Relaxed structures from a DFT study of the gas-phase ligand exchange Cu(P(CH3)3)(acac) + AlH3 → CuH(P(CH3)3) + AlH2(acac); acac: acetylacetonate

They can include metastable forms and fragments. Learned potentials proposed many of the starting structures.

A free molecule (8 C, 1 Cu, 16 H, 2 O and 1 P atoms, singlet), relaxed in ωB97X-D3(BJ):
28
pbc="F F F"
Cu -0.145 0.064 -0.099
C 4.101 -0.259 0.152
H 4.335 0.816 0.188
H 4.762 -0.8 0.843
H 4.291 -0.6 -0.877
C 2.63 -0.453 0.469
O 1.828 0.156 -0.3
C 2.281 -1.272 1.563
H 3.1 -1.724 2.124
C 0.97 -1.563 1.998
C 0.793 -2.471 3.2
H 0.186 -3.341 2.904
H 0.229 -1.93 3.976
H 1.747 -2.818 3.619
O -0.105 -1.137 1.481
C -3.372 0.118 -1.146
H -3.696 0.036 -0.099
H -4.139 0.657 -1.726
H -3.263 -0.9 -1.547
P -1.76 0.966 -1.209
C -2.19 2.659 -0.688
H -2.485 2.65 0.372
H -1.308 3.307 -0.792
H -3.016 3.069 -1.291
C -1.496 1.166 -3.002
H -2.356 1.651 -3.488
H -1.33 0.179 -3.458
H -0.592 1.771 -3.167

The products' complex (1 Al, 8 C, 1 Cu, 19 H, 2 O and 1 P atoms, singlet), relaxed in ωB97X-D3(BJ):
32
pbc="F F F"
Cu -0.592 0.482 -1.13
C 0.577 0.59 4.822
H 1.048 -0.051 5.578
H -0.261 1.142 5.275
H 1.303 1.337 4.465
C 0.061 -0.19 3.641
O -0.489 0.487 2.724
C 0.203 -1.593 3.596
H 0.685 -2.107 4.427
C -0.264 -2.339 2.511
C -0.109 -3.836 2.483
H 0.399 -4.223 3.377
H 0.458 -4.119 1.583
H -1.106 -4.295 2.396
O -0.84 -1.834 1.484
C 1.83 0.854 -3.455
H 2.131 1.269 -4.429
H 1.969 -0.236 -3.468
H 2.472 1.272 -2.666
P 0.088 1.238 -3.079
C -0.778 0.644 -4.567
H -1.843 0.911 -4.495
H -0.709 -0.453 -4.609
H -0.354 1.076 -5.487
C 0.025 3.047 -3.282
H 0.623 3.519 -2.489
H -1.015 3.389 -3.17
H 0.405 3.359 -4.267
Al -1.311 -0.083 1.093
H -0.224 1.125 0.356
H -1.569 -0.728 -0.637
H -2.812 0.345 1.418

An intermediate (1 Al, 8 C, 1 Cu, 19 H, 2 O and 1 P atoms, singlet), relaxed in ωB97X-D3(BJ):
32
pbc="F F F"
Cu 0.447 0.95 -0.59
C 3.792 -1.82 -0.526
H 4.639 -1.58 0.136
H 3.644 -2.91 -0.487
H 4.029 -1.51 -1.552
C 2.548 -1.102 -0.042
O 2.034 -0.267 -0.805
C 2.091 -1.461 1.282
H 2.699 -2.203 1.803
C 1.007 -0.971 1.972
C 0.724 -1.424 3.38
H -0.296 -1.833 3.43
H 0.758 -0.543 4.041
H 1.442 -2.174 3.736
O 0.138 -0.115 1.496
C -1.675 0.269 -3.3
H -1.258 -0.746 -3.366
H -2.725 0.253 -3.63
H -1.095 0.92 -3.971
P -1.521 0.873 -1.586
C -2.662 -0.206 -0.667
H -2.263 -1.23 -0.654
H -2.716 0.152 0.372
H -3.669 -0.207 -1.113
C -2.413 2.458 -1.631
H -3.429 2.342 -2.039
H -1.852 3.177 -2.246
H -2.469 2.851 -0.606
Al -0.011 1.687 1.816
H -1.57 2.056 1.781
H 0.837 2.04 3.123
H 0.794 2.274 0.444

The reactants' complex (1 Al, 8 C, 1 Cu, 19 H, 2 O and 1 P atoms, singlet), relaxed in ωB97X-D3(BJ):
32
pbc="F F F"
Cu 0.12 0.183 -0.595
C 3.906 -1.806 -1.038
H 4.687 -1.028 -1.059
H 4.306 -2.677 -0.499
H 3.668 -2.075 -2.076
C 2.679 -1.228 -0.366
O 1.889 -0.585 -1.094
C 2.535 -1.438 1.044
H 3.272 -2.082 1.526
C 1.579 -0.865 1.862
C 1.562 -1.146 3.338
H 0.565 -1.518 3.623
H 1.72 -0.207 3.889
H 2.326 -1.879 3.625
O 0.656 -0.056 1.422
C -3.256 0.407 -0.492
H -3.155 0.844 0.511
H -4.165 0.793 -0.98
H -3.337 -0.683 -0.379
P -1.775 0.805 -1.465
C -1.915 2.596 -1.739
H -1.769 3.107 -0.777
H -1.129 2.924 -2.434
H -2.901 2.857 -2.153
C -2.17 0.11 -3.104
H -3.137 0.482 -3.477
H -2.207 -0.987 -3.037
H -1.377 0.382 -3.816
Al -0.596 1.022 2.328
H -0.918 2.098 1.168
H -1.823 0.023 2.635
H 0.161 1.626 3.608
